Relaxed structures from a DFT study of these cases:
- the reaction NMe3 → C3H8N* + H* (by C-H scission; NMe3 = trimethylamine) on bare Mo(110)
- trimethylamine adsorbed on bare Mo(110)

They can include metastable forms and reference structures, such as a clean host or a free molecule. Learned potentials proposed many of the starting structures, and made any amorphous part.

A slab (C3H9Mo64N), relaxed in r2SCAN+rVV10 with the first 32 atoms held:
77
Lattice="10.8912 0 0 -3.6304 10.2683 0 0 0 25" pbc="T T F"
Mo 0.908 1.284 6
Mo 3.63 1.284 6
Mo 6.353 1.284 6
Mo 9.076 1.284 6
Mo 0 3.851 6
Mo 2.723 3.851 6
Mo 5.446 3.851 6
Mo 8.168 3.851 6
Mo -0.908 6.418 6
Mo 1.815 6.418 6
Mo 4.538 6.418 6
Mo 7.261 6.418 6
Mo -1.815 8.985 6
Mo 0.908 8.985 6
Mo 3.63 8.985 6
Mo 6.353 8.985 6
Mo 0 0 8.223
Mo 2.723 0 8.223
Mo 5.446 0 8.223
Mo 8.168 0 8.223
Mo -0.908 2.567 8.223
Mo 1.815 2.567 8.223
Mo 4.538 2.567 8.223
Mo 7.261 2.567 8.223
Mo -1.815 5.134 8.223
Mo 0.908 5.134 8.223
Mo 3.63 5.134 8.223
Mo 6.353 5.134 8.223
Mo -2.723 7.701 8.223
Mo 0 7.701 8.223
Mo 2.723 7.701 8.223
Mo 5.446 7.701 8.223
Mo 6.354 1.284 10.448
Mo 8.168 3.849 10.448
Mo -0.908 6.418 10.449
Mo 0.907 8.984 10.449
Mo 0.909 1.285 10.457
Mo 3.634 1.283 10.452
Mo 9.076 1.283 10.457
Mo -0.003 3.852 10.454
Mo 2.723 3.85 10.451
Mo 5.429 3.863 10.458
Mo 1.832 6.406 10.467
Mo 4.538 6.416 10.45
Mo 7.263 6.416 10.452
Mo -1.815 8.986 10.455
Mo 3.628 8.987 10.454
Mo 6.352 8.983 10.457
Mo 5.444 0.004 12.586
Mo 8.169 0.009 12.59
Mo 10.889 0.001 12.593
Mo 1.81 2.549 12.568
Mo 4.533 2.562 12.571
Mo 7.263 2.566 12.581
Mo 9.975 2.565 12.59
Mo 0.89 5.133 12.57
Mo 6.355 5.14 12.571
Mo 9.072 5.134 12.586
Mo -2.715 7.699 12.593
Mo -0.008 7.708 12.586
Mo 2.718 7.72 12.571
Mo 5.463 7.714 12.569
Mo -0.903 10.26 12.593
Mo 3.64 5.128 12.725
N 3.481 5.241 15.123
H 1.366 5.25 15.188
H 2.759 7.229 15.187
H 2.12 3.637 15.326
H 4.531 7.063 15.326
H 4.517 3.425 15.433
H 5.54 4.877 15.432
C 2.204 4.685 15.614
C 3.573 6.631 15.614
C 4.577 4.469 15.747
H 2.152 4.768 16.709
H 3.478 6.652 16.709
H 4.499 4.526 16.842

A slab (C3H9Mo64N), relaxed in r2SCAN+rVV10 with the first 32 atoms held:
77
Lattice="10.8912 0 0 -3.6304 10.2683 0 0 0 25" pbc="T T F"
Mo 0.908 1.284 6
Mo 3.63 1.284 6
Mo 6.353 1.284 6
Mo 9.076 1.284 6
Mo 0 3.851 6
Mo 2.723 3.851 6
Mo 5.446 3.851 6
Mo 8.168 3.851 6
Mo -0.908 6.418 6
Mo 1.815 6.418 6
Mo 4.538 6.418 6
Mo 7.261 6.418 6
Mo -1.815 8.985 6
Mo 0.908 8.985 6
Mo 3.63 8.985 6
Mo 6.353 8.985 6
Mo 0 0 8.223
Mo 2.723 0 8.223
Mo 5.446 0 8.223
Mo 8.168 0 8.223
Mo -0.908 2.567 8.223
Mo 1.815 2.567 8.223
Mo 4.538 2.567 8.223
Mo 7.261 2.567 8.223
Mo -1.815 5.134 8.223
Mo 0.908 5.134 8.223
Mo 3.63 5.134 8.223
Mo 6.353 5.134 8.223
Mo -2.723 7.701 8.223
Mo 0 7.701 8.223
Mo 2.723 7.701 8.223
Mo 5.446 7.701 8.223
Mo 6.354 1.284 10.449
Mo 8.168 3.85 10.449
Mo -0.908 6.418 10.448
Mo 0.907 8.984 10.449
Mo 0.909 1.285 10.458
Mo 3.633 1.281 10.454
Mo 9.076 1.283 10.454
Mo -0.001 3.852 10.452
Mo 2.722 3.851 10.45
Mo 5.428 3.863 10.467
Mo 1.832 6.405 10.458
Mo 4.537 6.417 10.45
Mo 7.264 6.416 10.455
Mo -1.816 8.984 10.457
Mo 3.628 8.986 10.451
Mo 6.352 8.983 10.457
Mo 8.163 0.007 12.593
Mo 4.541 2.548 12.569
Mo 1.799 2.557 12.571
Mo 7.271 2.559 12.586
Mo 9.975 2.569 12.593
Mo -1.81 5.134 12.586
Mo 0.906 5.128 12.571
Mo 6.371 5.134 12.572
Mo -2.715 7.705 12.59
Mo -0.001 7.702 12.583
Mo 2.728 7.706 12.572
Mo 5.452 7.722 12.568
Mo -3.627 10.267 12.592
Mo -0.908 10.261 12.59
Mo 1.817 10.264 12.586
Mo 3.62 5.141 12.724
H 5.922 4.922 15.144
N 3.809 5.027 15.117
H 4.441 3.009 15.185
H 2.68 3.255 15.337
H 5.243 6.569 15.302
H 2.862 6.89 15.43
H 1.774 5.487 15.459
C 3.659 3.645 15.616
C 5.118 5.524 15.587
C 2.759 5.852 15.754
H 3.764 3.624 16.709
H 5.188 5.434 16.68
H 2.856 5.801 16.847

A slab (C3H9Mo64N), relaxed in r2SCAN+rVV10 with the first 32 atoms held:
77
Lattice="10.8912 0 0 -3.6304 10.2683 0 0 0 25" pbc="T T F"
Mo 0.908 1.284 6
Mo 3.63 1.284 6
Mo 6.353 1.284 6
Mo 9.076 1.284 6
Mo 0 3.851 6
Mo 2.723 3.851 6
Mo 5.446 3.851 6
Mo 8.168 3.851 6
Mo -0.908 6.418 6
Mo 1.815 6.418 6
Mo 4.538 6.418 6
Mo 7.261 6.418 6
Mo -1.815 8.985 6
Mo 0.908 8.985 6
Mo 3.63 8.985 6
Mo 6.353 8.985 6
Mo 0 0 8.223
Mo 2.723 0 8.223
Mo 5.446 0 8.223
Mo 8.168 0 8.223
Mo -0.908 2.567 8.223
Mo 1.815 2.567 8.223
Mo 4.538 2.567 8.223
Mo 7.261 2.567 8.223
Mo -1.815 5.134 8.223
Mo 0.908 5.134 8.223
Mo 3.63 5.134 8.223
Mo 6.353 5.134 8.223
Mo -2.723 7.701 8.223
Mo 0 7.701 8.223
Mo 2.723 7.701 8.223
Mo 5.446 7.701 8.223
Mo 6.355 1.283 10.448
Mo 8.168 3.85 10.448
Mo -0.907 6.418 10.45
Mo 0.907 8.985 10.449
Mo 0.909 1.285 10.458
Mo 3.633 1.283 10.452
Mo 9.077 1.283 10.457
Mo -0.004 3.853 10.454
Mo 2.724 3.852 10.451
Mo 5.43 3.863 10.457
Mo 1.833 6.405 10.467
Mo 4.538 6.417 10.45
Mo 7.263 6.417 10.452
Mo -1.814 8.985 10.455
Mo 3.628 8.987 10.454
Mo 6.352 8.982 10.457
Mo 5.443 0.001 12.585
Mo 8.169 0.007 12.59
Mo 10.887 0.001 12.591
Mo 1.808 2.544 12.568
Mo 4.532 2.561 12.572
Mo 7.261 2.564 12.581
Mo 9.976 2.564 12.589
Mo 0.89 5.131 12.573
Mo 6.354 5.139 12.57
Mo 9.071 5.132 12.586
Mo -2.715 7.697 12.594
Mo -0.01 7.706 12.588
Mo 2.719 7.717 12.569
Mo 5.46 7.711 12.572
Mo -0.903 10.258 12.593
Mo 3.64 5.125 12.725
N 3.461 5.226 15.12
H 1.348 5.328 15.163
H 2.824 7.241 15.2
H 2.029 3.681 15.299
H 4.586 6.999 15.345
H 4.41 3.362 15.424
H 5.498 4.766 15.446
C 2.156 4.723 15.594
C 3.609 6.606 15.625
C 4.515 4.4 15.748
H 2.093 4.802 16.688
H 3.508 6.621 16.719
H 4.426 4.449 16.842

A slab (C3H9Mo64N), relaxed in r2SCAN+rVV10 with the first 32 atoms held:
77
Lattice="10.8912 0 0 -3.6304 10.2683 0 0 0 25" pbc="T T F"
Mo 0.908 1.284 6
Mo 3.63 1.284 6
Mo 6.353 1.284 6
Mo 9.076 1.284 6
Mo 0 3.851 6
Mo 2.723 3.851 6
Mo 5.446 3.851 6
Mo 8.168 3.851 6
Mo -0.908 6.418 6
Mo 1.815 6.418 6
Mo 4.538 6.418 6
Mo 7.261 6.418 6
Mo -1.815 8.985 6
Mo 0.908 8.985 6
Mo 3.63 8.985 6
Mo 6.353 8.985 6
Mo 0 0 8.223
Mo 2.723 0 8.223
Mo 5.446 0 8.223
Mo 8.168 0 8.223
Mo -0.908 2.567 8.223
Mo 1.815 2.567 8.223
Mo 4.538 2.567 8.223
Mo 7.261 2.567 8.223
Mo -1.815 5.134 8.223
Mo 0.908 5.134 8.223
Mo 3.63 5.134 8.223
Mo 6.353 5.134 8.223
Mo -2.723 7.701 8.223
Mo 0 7.701 8.223
Mo 2.723 7.701 8.223
Mo 5.446 7.701 8.223
Mo 6.353 1.281 10.445
Mo 2.722 3.842 10.439
Mo 8.165 3.847 10.44
Mo 0.904 8.989 10.441
Mo 6.362 8.989 10.443
Mo 0.909 1.285 10.458
Mo 3.631 1.283 10.456
Mo 9.077 1.283 10.458
Mo 0.006 3.851 10.459
Mo 5.432 3.857 10.459
Mo -0.908 6.42 10.451
Mo 1.827 6.407 10.465
Mo 4.534 6.419 10.456
Mo 7.26 6.42 10.458
Mo -1.819 8.987 10.456
Mo 3.633 8.982 10.461
Mo 8.152 0.028 12.579
Mo -0.891 2.558 12.587
Mo 1.815 2.564 12.587
Mo 4.541 2.565 12.569
Mo 7.266 2.567 12.585
Mo 0.923 5.12 12.591
Mo 6.413 5.102 12.572
Mo 9.07 5.145 12.608
Mo -0.01 7.704 12.602
Mo 2.716 7.724 12.605
Mo 5.441 7.686 12.629
Mo 8.125 7.719 12.588
Mo -0.916 10.258 12.59
Mo 1.818 10.253 12.584
Mo 7.254 10.261 12.599
Mo 3.644 5.131 12.707
H -0.365 6.038 13.706
C 3.948 7.002 14.419
H 4.91 7.453 14.771
N 3.886 5.582 14.879
H 3.164 7.596 14.932
H 5.992 5.426 15.016
H 1.813 5.694 15.244
C 5.097 5.161 15.596
H 5.078 4.081 15.74
C 2.713 5.321 15.735
H 2.617 4.246 15.883
H 5.161 5.674 16.565
H 2.835 5.825 16.702
